Relaxed structures from a DFT study of Cu on Ta's site in Ta2O5 (C2/c)

They can include metastable forms and reference structures, such as a clean host or a free molecule. Learned potentials proposed many of the starting structures, and made any amorphous part.

A periodic cell (CuO50Ta19, charge -4), relaxed in r2SCAN:
70
Lattice="6.4114 -7.3006 0.0282 -7.7548 -2.4335 5.341 -5.068 -7.3006 -5.3974" pbc="T T T"
Ta -0.646 -13.467 -4.137
O -5.491 -6.967 -4.034
Ta -3.641 -11.024 -3.918
Cu -3.631 -6.139 -3.939
O -1.796 -14.959 -3.366
O -1.783 -10.082 -3.408
O 2.102 -11.82 -2.865
O -4.302 -9.462 -2.847
O -7.16 -9.992 -2.581
O -0.737 -12.455 -2.537
O -0.769 -7.581 -2.543
O -3.26 -11.794 -2.057
O 3.141 -9.364 -1.993
O -3.271 -6.97 -1.873
Ta -1.448 -10.997 -1.474
Ta -7.848 -8.485 -1.474
Ta -1.515 -6.069 -1.499
O -6.092 -12.604 -1.383
O 0.315 -10.221 -1.365
Ta 2.096 -10.969 -1.326
Ta -4.285 -8.479 -1.293
O -6.082 -7.786 -1.336
O 0.318 -5.386 -1.319
Ta -4.386 -13.523 -1.174
Ta 2.083 -6.044 -1.222
O -8.835 -11.847 -0.765
O -2.427 -14.242 -0.685
O -2.459 -9.392 -0.694
O 3.953 -6.943 -0.676
O -2.461 -4.503 -0.692
O -5.019 -14.933 -0.323
O 1.462 -7.6 -0.156
O -4.963 -5.129 -0.153
O -4.959 -9.988 -0.141
O 1.438 -2.715 -0.112
O -7.838 -14.335 0.104
O -1.423 -11.873 0.141
O -7.822 -9.452 0.095
O -1.424 -7.014 0.139
O -1.446 -2.168 0.109
O -10.287 -10.155 0.579
O -3.957 -12.516 0.672
O -3.963 -7.637 0.706
O 2.406 -5.21 0.658
O -3.943 -2.758 0.714
Ta -8.595 -10.94 1.2
Ta -2.109 -8.516 1.202
Ta -8.545 -6.106 1.229
Ta -2.151 -3.646 1.235
O -6.757 -11.65 1.276
O -0.338 -9.239 1.346
O -6.74 -6.787 1.317
O -0.365 -4.358 1.329
Ta -5.004 -10.966 1.417
Ta -4.986 -6.063 1.439
Ta 1.437 -8.504 1.462
O -3.126 -10.058 1.988
O -9.393 -7.589 2.039
O -3.108 -5.212 1.982
O -5.647 -9.464 2.533
O 0.787 -6.99 2.492
O -5.606 -4.601 2.567
O -2.114 -7.569 2.798
O -8.503 -5.085 2.778
O -4.627 -6.964 3.356
O -4.617 -2.085 3.355
Ta -2.786 -10.913 3.916
Ta -2.753 -6.073 3.936
O -1.013 -10.216 4.006
Ta -5.657 -3.603 4.197

A periodic cell (CuO50Ta19, charge -2, atomic moments summing to 1.9 μB), relaxed in r2SCAN:
70
Lattice="6.4114 -7.3006 0.0282 -7.7548 -2.4335 5.341 -5.068 -7.3006 -5.3974" pbc="T T T"
Ta -0.629 -13.451 -4.128
O -5.344 -6.824 -4.047
Ta -3.632 -11.026 -3.934
Cu -3.552 -6.077 -3.856
O -1.759 -14.955 -3.394
O -1.797 -10.08 -3.386
O 2.113 -11.896 -2.838
O -4.314 -9.484 -2.839
O -0.749 -12.447 -2.56
O -7.168 -10.003 -2.589
O -0.764 -7.567 -2.545
O -3.282 -11.839 -2.027
O 3.127 -9.38 -1.996
O -3.279 -6.944 -1.995
Ta -1.472 -10.986 -1.464
Ta -7.85 -8.501 -1.472
Ta -1.469 -6.054 -1.464
O -6.089 -12.64 -1.372
O 0.311 -10.244 -1.37
O -6.078 -7.788 -1.374
Ta 2.089 -10.952 -1.301
Ta -4.288 -8.475 -1.309
O 0.329 -5.366 -1.346
Ta -4.367 -13.503 -1.175
Ta 2.11 -6.05 -1.225
O -2.422 -14.249 -0.693
O -8.86 -11.831 -0.734
O -2.465 -9.388 -0.706
O 3.968 -6.949 -0.664
O -2.464 -4.51 -0.698
O -4.972 -14.913 -0.174
O -4.972 -9.973 -0.152
O -4.977 -5.123 -0.153
O 1.452 -7.577 -0.143
O 1.435 -2.707 -0.105
O -7.848 -14.333 0.1
O -1.441 -11.888 0.148
O -7.826 -9.457 0.098
O -1.455 -7.02 0.117
O -1.444 -2.159 0.124
O -10.326 -10.107 0.606
O -3.956 -12.502 0.673
O -3.963 -7.626 0.668
O 2.447 -5.213 0.675
O -3.955 -2.777 0.664
Ta -8.586 -10.941 1.216
Ta -2.121 -8.532 1.223
Ta -8.537 -6.109 1.217
Ta -2.132 -3.663 1.236
O -6.766 -11.653 1.287
O -0.338 -9.224 1.328
O -6.752 -6.801 1.32
O -0.355 -4.38 1.318
Ta -5.005 -10.956 1.396
Ta 1.446 -8.518 1.448
Ta -4.985 -6.072 1.426
O -3.13 -10.069 1.984
O -9.508 -7.626 1.979
O -3.127 -5.208 1.986
O -5.634 -9.466 2.541
O 0.781 -7.038 2.544
O -5.627 -4.604 2.57
O -2.116 -7.556 2.794
O -8.519 -5.126 2.786
O -4.624 -6.962 3.349
O -4.614 -2.096 3.345
Ta -2.799 -10.935 3.916
Ta -2.778 -6.056 3.935
O -1.026 -10.215 3.998
Ta -5.674 -3.602 4.166

A periodic cell (CuO50Ta19), relaxed in r2SCAN:
70
Lattice="6.4114 -7.3006 0.0282 -7.7548 -2.4335 5.341 -5.068 -7.3006 -5.3974" pbc="T T T"
O 1.724 -13.733 -4.812
Ta -0.913 -13.302 -4.115
O -5.637 -7.092 -4.055
Ta -3.656 -10.846 -3.996
Cu -3.235 -5.988 -3.913
O -1.814 -14.892 -3.362
O -1.77 -10.057 -3.384
O 2.25 -11.948 -2.923
O -4.273 -9.402 -2.852
O -7.16 -9.963 -2.586
O -0.784 -12.408 -2.523
O -0.735 -7.598 -2.515
O -3.274 -11.745 -2.081
O 3.155 -9.4 -2.022
O -3.215 -6.965 -1.835
Ta -7.819 -8.498 -1.472
Ta 2.209 -11.032 -1.36
Ta -1.347 -10.828 -1.435
O 0.427 -10.242 -1.365
O -6.073 -7.735 -1.368
Ta -1.43 -6.116 -1.398
Ta -4.151 -13.201 -1.344
O -6.014 -12.792 -1.264
Ta -4.283 -8.426 -1.262
Ta 2.1 -6.054 -1.289
O 0.347 -5.343 -1.333
O -2.602 -14.321 -0.653
O -8.842 -11.809 -0.735
O -2.418 -9.36 -0.688
O 3.935 -6.928 -0.688
O -2.421 -4.512 -0.686
O -4.918 -10.012 -0.183
O -4.92 -5.143 -0.181
O 1.426 -2.631 -0.175
O 1.452 -7.535 -0.12
O -7.888 -14.302 0.144
O -1.488 -11.906 0.066
O -7.755 -9.429 0.103
O -1.431 -2.161 0.1
O -1.388 -7.002 0.227
O -4.001 -12.602 0.647
O -10.225 -10.005 0.564
O -3.943 -7.646 0.716
O 2.402 -5.169 0.696
O -3.934 -2.763 0.659
Ta -8.534 -10.913 1.203
Ta -8.494 -6.091 1.241
Ta -2.116 -3.639 1.231
O -6.746 -11.661 1.271
O -0.33 -9.249 1.317
Ta -2.114 -8.517 1.276
O -6.712 -6.768 1.297
Ta -4.983 -10.974 1.383
Ta 1.44 -8.552 1.414
Ta -4.946 -6.048 1.426
O -0.329 -4.328 1.371
O -3.138 -10.082 1.97
O -9.38 -7.637 2.033
O -3.074 -5.202 2.007
O -5.658 -9.478 2.501
O -5.576 -4.559 2.533
O 0.762 -7.07 2.637
O -8.502 -5.095 2.77
O -2.113 -7.592 2.87
O -4.595 -2.06 3.329
O -4.612 -6.941 3.365
Ta -2.81 -10.901 3.915
O -1.013 -10.218 3.906
Ta -2.769 -6.056 3.951
Ta -5.642 -3.54 4.105

A periodic cell (CuO50Ta19, atomic moments summing to 1.8 μB), relaxed in r2SCAN:
70
Lattice="6.4114 -7.3006 0.0282 -7.7548 -2.4335 5.341 -5.068 -7.3006 -5.3974" pbc="T T T"
Ta -1.009 -13.287 -4.123
O -5.582 -6.97 -4.06
Ta -3.677 -10.822 -3.982
Cu -3.194 -6.008 -3.917
O -1.807 -14.906 -3.36
O -1.775 -10.068 -3.384
O 2.225 -11.917 -2.895
O -4.283 -9.376 -2.87
O -7.158 -9.973 -2.571
O -0.791 -12.416 -2.531
O -0.74 -7.595 -2.523
O -3.285 -11.744 -2.081
O 3.165 -9.388 -2.021
O -3.214 -6.961 -1.847
Ta -7.82 -8.506 -1.471
Ta 2.208 -11.019 -1.357
Ta -1.341 -10.827 -1.435
O 0.42 -10.223 -1.352
O -6.071 -7.743 -1.372
Ta -1.429 -6.108 -1.405
Ta -4.143 -13.206 -1.338
O -6.009 -12.811 -1.254
Ta -4.28 -8.418 -1.256
Ta 2.102 -6.072 -1.309
O 0.356 -5.355 -1.32
O -8.824 -11.826 -0.753
O -2.598 -14.32 -0.654
O -2.417 -9.358 -0.7
O 3.94 -6.928 -0.685
O -2.415 -4.501 -0.683
O -4.908 -10.018 -0.19
O -4.917 -5.144 -0.183
O 1.435 -2.683 -0.199
O 1.463 -7.546 -0.118
O -7.914 -14.304 0.148
O -1.48 -11.906 0.058
O -7.774 -9.429 0.109
O -1.429 -2.137 0.121
O -1.394 -7.007 0.213
O -6.1 -16.015 0.515
O -3.99 -12.602 0.646
O -10.238 -10.089 0.552
O -3.94 -7.654 0.704
O 2.379 -5.182 0.707
O -3.928 -2.759 0.698
Ta -8.542 -10.922 1.201
Ta -8.486 -6.09 1.244
Ta -2.128 -3.639 1.237
O -6.743 -11.662 1.266
O -0.334 -9.259 1.32
Ta -2.113 -8.524 1.267
O -6.706 -6.773 1.294
Ta -4.982 -10.983 1.375
Ta 1.43 -8.556 1.422
Ta -4.945 -6.05 1.416
O -0.335 -4.322 1.377
O -3.134 -10.08 1.97
O -9.348 -7.622 2.043
O -3.07 -5.211 2.002
O -5.665 -9.482 2.482
O -5.574 -4.573 2.518
O 0.765 -7.081 2.644
O -8.487 -5.088 2.775
O -2.107 -7.602 2.862
O -4.596 -2.068 3.339
O -4.61 -6.957 3.36
Ta -2.8 -10.904 3.916
Ta -2.762 -6.074 3.948
O -0.994 -10.234 3.964
Ta -5.618 -3.571 4.102

A periodic cell (CuO50Ta19, charge +2, atomic moments summing to 1.9 μB), relaxed in r2SCAN:
70
Lattice="6.4114 -7.3006 0.0282 -7.7548 -2.4335 5.341 -5.068 -7.3006 -5.3974" pbc="T T T"
O 1.189 -13.677 -4.265
Ta -0.946 -13.3 -4.099
Ta -3.58 -10.82 -3.953
Cu -3.237 -6.29 -3.711
O -1.789 -14.909 -3.341
O -1.76 -10.096 -3.349
O -4.282 -9.371 -2.871
O -0.75 -12.446 -2.496
O -7.169 -9.988 -2.523
O -0.788 -7.552 -2.522
O -3.259 -11.75 -1.99
O 3.114 -9.484 -2.006
O -3.284 -6.903 -1.909
Ta -1.375 -10.88 -1.382
O 0.432 -10.263 -1.367
Ta -7.842 -8.492 -1.436
O -6.07 -7.752 -1.411
Ta -1.428 -6.075 -1.373
Ta 2.11 -6.071 -1.251
O 0.349 -5.361 -1.286
Ta -4.199 -13.183 -1.226
O -6.049 -12.765 -1.242
Ta -4.307 -8.458 -1.238
Ta 2.193 -10.776 -0.863
O -8.819 -11.777 -0.785
O -2.427 -9.371 -0.69
O -2.549 -14.267 -0.642
O 3.975 -6.941 -0.639
O -2.458 -4.482 -0.619
O -6.186 -15.496 -0.155
O -4.947 -10.013 -0.166
O -4.939 -5.164 -0.223
O 1.464 -2.771 -0.208
O 1.465 -7.569 -0.088
O -4.912 -15.061 0.006
O -1.474 -11.89 0.15
O -8.078 -14.193 0.159
O -7.816 -9.411 0.152
O -1.443 -7.015 0.21
O -1.484 -2.168 0.176
O -10.278 -10.251 0.583
O -3.99 -12.563 0.7
O -3.962 -7.658 0.688
O 2.411 -5.232 0.777
O -4.002 -2.742 0.778
Ta -8.531 -10.929 1.227
O -6.746 -11.695 1.296
Ta -2.149 -8.537 1.287
O -6.741 -6.807 1.304
Ta -8.52 -6.111 1.28
Ta -1.978 -3.697 1.335
Ta -5.013 -10.963 1.422
O -0.353 -9.234 1.371
Ta -4.986 -6.077 1.419
O -0.252 -4.38 1.464
Ta 1.336 -8.389 1.561
O -3.157 -10.095 2.028
O -3.085 -5.203 1.991
O -9.536 -7.566 2.105
O -5.679 -9.497 2.548
O -5.584 -4.58 2.495
O 0.714 -6.972 2.644
O -8.498 -5.12 2.823
O -2.136 -7.584 2.857
O -4.64 -6.962 3.337
O -4.629 -2.039 3.373
Ta -2.779 -10.938 3.947
Ta -2.806 -6.042 3.93
O -1.001 -10.294 4.039
Ta -5.596 -3.615 4.112

A periodic cell (CuO50Ta19, charge +2, atomic moments summing to 3.6 μB), relaxed in r2SCAN:
70
Lattice="6.4114 -7.3006 0.0282 -7.7548 -2.4335 5.341 -5.068 -7.3006 -5.3974" pbc="T T T"
O 1.185 -13.928 -4.34
Ta -1.017 -13.257 -4.162
Ta -3.695 -10.806 -3.963
Cu -3.37 -6.145 -3.622
O -1.755 -14.919 -3.356
O -1.777 -10.054 -3.373
O -4.306 -9.345 -2.881
O 2.178 -11.952 -2.827
O -0.778 -12.425 -2.552
O -7.18 -9.996 -2.539
O -0.724 -7.593 -2.52
O -3.286 -11.73 -2.087
O 3.166 -9.393 -2.008
O -3.218 -6.97 -1.868
Ta -7.846 -8.497 -1.489
Ta -4.159 -13.203 -1.355
Ta -1.352 -10.863 -1.413
O -6.081 -7.781 -1.36
Ta -1.385 -6.088 -1.385
O -6.022 -12.8 -1.275
Ta 2.191 -10.999 -1.296
O 0.405 -10.226 -1.334
Ta 2.119 -6.086 -1.336
O 0.373 -5.335 -1.329
Ta -4.29 -8.479 -1.219
O -2.61 -14.318 -0.676
O -8.861 -11.791 -0.735
O -2.431 -9.382 -0.69
O 3.965 -6.928 -0.676
O -2.41 -4.51 -0.666
O -4.936 -10.052 -0.195
O -4.929 -5.159 -0.176
O 1.473 -7.536 -0.134
O 1.46 -2.587 -0.143
O -5.913 -15.605 0.133
O -7.941 -14.258 0.133
O -1.494 -11.94 0.076
O -7.98 -9.446 0.13
O -1.4 -7.022 0.205
O -1.419 -2.123 0.16
O -3.999 -12.621 0.64
O -10.303 -10.01 0.659
O -3.939 -7.682 0.686
O 2.393 -5.173 0.725
O -3.931 -2.763 0.686
Ta -8.516 -6.133 1.236
Ta -2.133 -3.639 1.249
O -6.694 -11.715 1.306
Ta -8.435 -11.007 1.261
O -0.317 -9.268 1.32
Ta -2.087 -8.537 1.279
O -6.735 -6.825 1.277
Ta -4.916 -11.001 1.397
Ta 1.431 -8.535 1.41
Ta -4.965 -6.123 1.382
O -0.334 -4.328 1.369
O -3.123 -10.098 1.972
O -9.451 -7.655 2.027
O -3.112 -5.205 2.002
O -5.646 -4.601 2.448
O -5.658 -9.487 2.459
O 0.783 -7.063 2.612
O -8.508 -5.131 2.778
O -2.121 -7.592 2.857
O -4.625 -6.95 3.346
O -4.623 -2.075 3.331
Ta -2.777 -10.938 3.931
Ta -2.776 -6.043 3.917
O -0.987 -10.243 3.956
Ta -5.612 -3.626 3.98

A periodic cell (CuO50Ta19, charge +4, atomic moments summing to 1.8 μB), relaxed in r2SCAN:
70
Lattice="6.4114 -7.3006 0.0282 -7.7548 -2.4335 5.341 -5.068 -7.3006 -5.3974" pbc="T T T"
O 1.143 -13.773 -4.255
Ta -0.987 -13.373 -4.06
Ta -3.587 -10.766 -3.936
Cu -3.18 -6.367 -3.697
O -1.801 -14.931 -3.309
O -1.748 -10.091 -3.338
O -4.289 -9.335 -2.879
O -0.741 -12.436 -2.514
O -7.177 -9.999 -2.51
O -0.784 -7.542 -2.511
O -3.255 -11.747 -2.015
O 3.131 -9.47 -1.999
O -3.274 -6.897 -1.911
Ta -1.361 -10.876 -1.375
O 0.437 -10.248 -1.352
Ta -7.853 -8.519 -1.415
O -6.086 -7.766 -1.38
O -6.058 -12.746 -1.259
Ta -1.389 -6.056 -1.342
Ta 2.136 -6.056 -1.282
O 0.372 -5.339 -1.29
Ta -4.183 -13.168 -1.245
Ta -4.326 -8.474 -1.209
Ta 2.2 -10.769 -0.857
O -8.847 -11.823 -0.726
O -2.429 -9.376 -0.684
O -2.589 -14.293 -0.636
O 3.978 -6.932 -0.647
O -2.438 -4.473 -0.613
O -4.949 -10.036 -0.18
O -4.935 -5.168 -0.243
O 1.459 -2.715 -0.197
O -6.283 -15.529 -0.075
O 1.478 -7.508 -0.061
O -5.062 -15.061 0.059
O -7.958 -14.219 0.131
O -1.482 -11.913 0.142
O -7.863 -9.444 0.173
O -1.431 -7.009 0.228
O -1.458 -2.13 0.188
O -10.337 -10.244 0.643
O -4.002 -12.58 0.691
O -3.96 -7.653 0.674
O 2.511 -5.151 0.735
O -3.991 -2.727 0.773
O -6.72 -11.722 1.337
Ta -8.464 -10.963 1.275
Ta -2.133 -8.542 1.272
O -6.754 -6.825 1.288
Ta -8.524 -6.107 1.262
Ta -1.956 -3.652 1.308
Ta -4.979 -10.96 1.43
O -0.356 -9.259 1.351
Ta -5.008 -6.095 1.382
Ta 1.32 -8.398 1.545
O -0.238 -4.369 1.454
O -3.154 -10.097 2.017
O -3.085 -5.182 1.977
O -9.581 -7.577 2.108
O -5.676 -9.487 2.526
O -5.601 -4.577 2.461
O 0.709 -6.987 2.651
O -8.504 -5.133 2.819
O -2.124 -7.584 2.86
O -4.624 -6.94 3.316
O -4.64 -2.053 3.384
Ta -2.782 -5.975 3.79
Ta -2.776 -10.933 3.937
O -1 -10.253 4.014
Ta -5.619 -3.627 4.049

A periodic cell (CuO50Ta19, charge +4, atomic moments summing to 3.6 μB), relaxed in r2SCAN:
70
Lattice="6.4114 -7.3006 0.0282 -7.7548 -2.4335 5.341 -5.068 -7.3006 -5.3974" pbc="T T T"
O 1.2 -13.727 -4.28
Ta -0.956 -13.287 -4.102
Ta -3.597 -10.82 -3.948
Cu -3.23 -6.276 -3.669
O -1.786 -14.914 -3.311
O -1.753 -10.077 -3.347
O -4.273 -9.34 -2.888
O -0.751 -12.435 -2.498
O -7.183 -9.999 -2.493
O -0.797 -7.545 -2.534
O -3.26 -11.729 -2.004
O 3.134 -9.478 -1.993
O -3.289 -6.896 -1.904
Ta -7.863 -8.481 -1.452
Ta -1.362 -10.875 -1.381
O 0.437 -10.254 -1.366
O -6.09 -7.792 -1.351
O -6.067 -12.746 -1.253
Ta -1.389 -6.077 -1.335
Ta 2.123 -6.07 -1.274
O 0.365 -5.344 -1.286
Ta -4.214 -13.159 -1.244
Ta -4.311 -8.499 -1.225
Ta 2.201 -10.778 -0.859
O -8.866 -11.76 -0.73
O -2.43 -9.375 -0.682
O -2.565 -14.263 -0.645
O 3.975 -6.944 -0.641
O -2.447 -4.499 -0.616
O -4.957 -10.04 -0.175
O -4.932 -5.183 -0.25
O 1.484 -2.65 -0.155
O -6.195 -15.509 -0.147
O 1.468 -7.55 -0.102
O -4.937 -15.075 -0.003
O -8.039 -14.201 0.156
O -1.451 -11.884 0.164
O -8.014 -9.432 0.172
O -1.416 -7.024 0.232
O -1.471 -2.168 0.202
O -10.318 -10.139 0.639
O -3.98 -12.567 0.69
O -3.944 -7.672 0.673
O 2.419 -5.205 0.765
O -3.995 -2.737 0.781
Ta -8.485 -6.086 1.233
Ta -8.415 -11.018 1.275
Ta -2.111 -8.546 1.298
O -6.736 -6.84 1.283
Ta -1.994 -3.687 1.347
O -6.687 -11.737 1.352
Ta -4.932 -10.953 1.439
O -0.336 -9.253 1.371
Ta -4.969 -6.126 1.368
Ta 1.342 -8.37 1.539
O -0.259 -4.375 1.458
O -3.138 -10.11 2.028
O -3.117 -5.193 2
O -9.591 -7.555 2.124
O -5.645 -4.584 2.402
O -5.671 -9.49 2.522
O 0.714 -6.963 2.636
O -8.522 -5.162 2.822
O -2.145 -7.576 2.862
O -4.651 -6.94 3.325
O -4.653 -2.05 3.365
Ta -2.816 -6.033 3.915
Ta -2.779 -10.951 3.976
O -1 -10.299 4.012
Ta -5.604 -3.655 3.965

A periodic cell (CuO50Ta19, charge -3, atomic moments summing to 1 μB), relaxed in r2SCAN:
70
Lattice="6.4114 -7.3006 0.0282 -7.7548 -2.4335 5.341 -5.068 -7.3006 -5.3974" pbc="T T T"
Ta -0.667 -13.473 -4.132
O -5.506 -6.971 -4.052
Ta -3.645 -11.032 -3.922
Cu -3.599 -6.145 -3.895
O -1.812 -14.96 -3.367
O -1.798 -10.083 -3.401
O 2.129 -11.888 -2.846
O -4.318 -9.477 -2.841
O -7.164 -9.993 -2.587
O -0.746 -12.454 -2.543
O -0.76 -7.58 -2.542
O -3.28 -11.83 -2.038
O 3.141 -9.373 -2.004
O -3.276 -6.946 -2.012
Ta -1.457 -10.994 -1.481
Ta -7.85 -8.494 -1.468
Ta -1.482 -6.047 -1.494
O -6.085 -12.649 -1.359
O 0.317 -10.232 -1.39
O -6.079 -7.79 -1.355
Ta 2.098 -10.957 -1.335
Ta -4.28 -8.462 -1.316
O 0.326 -5.372 -1.315
Ta -4.37 -13.533 -1.152
Ta 2.094 -6.048 -1.23
O -2.414 -14.239 -0.682
O -8.848 -11.845 -0.741
O -2.467 -9.379 -0.714
O 3.94 -6.947 -0.678
O -2.466 -4.51 -0.695
O -4.961 -14.921 -0.166
O -4.963 -9.969 -0.155
O -4.966 -5.114 -0.157
O 1.447 -7.585 -0.14
O 1.428 -2.709 -0.103
O -7.848 -14.348 0.1
O -1.416 -11.854 0.141
O -7.822 -9.458 0.099
O -1.452 -7.015 0.116
O -1.451 -2.168 0.106
O -10.298 -10.134 0.596
O -3.943 -12.497 0.674
O -3.961 -7.619 0.667
O 2.404 -5.212 0.662
O -3.954 -2.768 0.689
Ta -8.585 -10.944 1.211
Ta -2.115 -8.519 1.202
Ta -8.517 -6.085 1.227
Ta -2.146 -3.65 1.233
O -6.756 -11.652 1.277
O -0.346 -9.237 1.331
O -6.726 -6.778 1.315
O -0.369 -4.372 1.327
Ta -4.999 -10.951 1.394
Ta -4.971 -6.056 1.424
Ta 1.436 -8.52 1.455
O -3.139 -10.049 1.983
O -9.357 -7.569 2.047
O -3.114 -5.205 1.988
O -5.653 -9.467 2.534
O 0.759 -7.045 2.553
O -5.612 -4.597 2.576
O -2.117 -7.56 2.789
O -8.486 -5.065 2.778
O -4.625 -6.966 3.349
O -4.614 -2.097 3.36
Ta -2.788 -10.913 3.917
Ta -2.769 -6.072 3.943
O -1.015 -10.197 4.013
Ta -5.669 -3.605 4.187

A periodic cell (CuO50Ta19, charge -1, atomic moments summing to 2.7 μB), relaxed in r2SCAN:
70
Lattice="6.4114 -7.3006 0.0282 -7.7548 -2.4335 5.341 -5.068 -7.3006 -5.3974" pbc="T T T"
Ta -0.634 -13.457 -4.117
Ta -3.623 -10.976 -3.99
O -5.344 -6.801 -4.044
Cu -3.54 -6.082 -3.832
O -1.768 -14.953 -3.377
O -1.801 -10.082 -3.383
O 2.121 -11.888 -2.848
O -4.307 -9.478 -2.841
O -0.769 -12.428 -2.558
O -7.175 -10.021 -2.571
O -0.765 -7.573 -2.544
O -3.293 -11.817 -2.028
O 3.132 -9.381 -1.994
O -3.277 -6.948 -1.974
Ta -1.412 -10.94 -1.459
Ta -7.835 -8.526 -1.487
Ta -1.463 -6.075 -1.455
O -6.087 -7.779 -1.376
Ta -4.27 -13.332 -1.296
O -6.07 -12.72 -1.328
Ta 2.121 -10.965 -1.299
O 0.342 -10.221 -1.343
Ta -4.294 -8.48 -1.301
O 0.327 -5.361 -1.345
Ta 2.097 -6.051 -1.22
O -2.547 -14.309 -0.676
O -8.865 -11.834 -0.735
O -2.461 -9.388 -0.706
O 3.965 -6.946 -0.651
O -2.456 -4.511 -0.692
O -4.889 -14.989 -0.187
O -4.973 -9.984 -0.157
O -4.972 -5.128 -0.158
O 1.45 -7.571 -0.137
O 1.418 -2.701 -0.149
O -7.841 -14.34 0.109
O -1.467 -11.927 0.102
O -7.832 -9.456 0.099
O -1.452 -7.023 0.132
O -1.447 -2.158 0.133
O -10.333 -10.113 0.6
O -3.974 -12.516 0.669
O -3.964 -7.633 0.677
O 2.443 -5.197 0.679
O -3.95 -2.776 0.671
Ta -8.586 -10.934 1.207
Ta -2.13 -8.535 1.238
Ta -8.556 -6.106 1.235
Ta -2.122 -3.68 1.233
O -6.772 -11.651 1.29
O -0.338 -9.225 1.333
O -6.763 -6.794 1.304
O -0.345 -4.373 1.339
Ta -5.012 -10.957 1.403
Ta 1.445 -8.539 1.436
Ta -4.997 -6.075 1.42
O -3.133 -10.076 1.986
O -9.519 -7.636 1.984
O -3.119 -5.212 1.987
O -5.634 -9.465 2.547
O 0.776 -7.024 2.545
O -5.623 -4.6 2.56
O -2.118 -7.568 2.81
O -8.52 -5.126 2.792
O -4.625 -2.086 3.333
O -4.623 -6.958 3.356
Ta -2.807 -10.928 3.929
Ta -2.812 -6.077 3.941
O -1.03 -10.21 3.995
Ta -5.674 -3.578 4.141

A periodic cell (CuO50Ta19, charge +1, atomic moments summing to 0.9 μB), relaxed in r2SCAN:
70
Lattice="6.4114 -7.3006 0.0282 -7.7548 -2.4335 5.341 -5.068 -7.3006 -5.3974" pbc="T T T"
O 1.679 -13.669 -4.7
Ta -1.065 -13.268 -4.152
Ta -3.693 -10.781 -3.965
O -5.554 -7.01 -3.968
Cu -3.183 -5.981 -3.904
O -1.801 -14.911 -3.373
O -1.777 -10.05 -3.382
O 2.288 -11.965 -2.932
O -4.297 -9.353 -2.86
O -0.792 -12.417 -2.556
O -7.161 -9.969 -2.576
O -0.736 -7.601 -2.511
O -3.28 -11.735 -2.089
O 3.159 -9.408 -2.023
O -3.21 -6.962 -1.835
Ta -7.82 -8.501 -1.476
Ta -4.149 -13.202 -1.358
Ta 2.223 -11.037 -1.36
Ta -1.343 -10.826 -1.448
O 0.438 -10.256 -1.378
O -6.072 -7.739 -1.358
Ta -1.425 -6.127 -1.378
O 0.349 -5.348 -1.351
O -6.015 -12.798 -1.266
Ta 2.091 -6.075 -1.334
Ta -4.283 -8.41 -1.232
O -2.608 -14.322 -0.662
O -8.852 -11.813 -0.723
O -2.406 -9.362 -0.692
O 3.943 -6.932 -0.682
O -2.41 -4.508 -0.686
O -4.904 -10.027 -0.195
O -4.908 -5.154 -0.189
O 1.433 -2.629 -0.175
O 1.461 -7.535 -0.13
O -7.865 -14.34 0.14
O -1.481 -11.916 0.05
O -7.771 -9.428 0.105
O -1.428 -2.131 0.126
O -1.388 -7.011 0.234
O -3.995 -12.609 0.635
O -10.261 -9.981 0.583
O -3.934 -2.774 0.648
O -3.938 -7.656 0.717
O 2.369 -5.159 0.7
Ta -8.521 -10.908 1.206
Ta -8.48 -6.081 1.219
Ta -2.126 -3.637 1.237
O -6.749 -11.666 1.277
O -0.326 -9.265 1.316
Ta -2.107 -8.538 1.284
O -6.709 -6.773 1.295
Ta -4.973 -10.992 1.366
Ta 1.437 -8.555 1.406
Ta -4.941 -6.054 1.418
O -0.335 -4.317 1.371
O -3.138 -10.093 1.969
O -9.377 -7.657 2.015
O -3.085 -5.203 2.014
O -5.665 -9.486 2.466
O -5.596 -4.564 2.516
O 0.768 -7.077 2.626
O -8.495 -5.105 2.768
O -2.115 -7.596 2.867
O -4.594 -2.069 3.32
O -4.616 -6.949 3.365
Ta -2.803 -10.915 3.912
O -1.007 -10.214 3.968
Ta -2.765 -6.068 3.954
Ta -5.627 -3.557 4.079
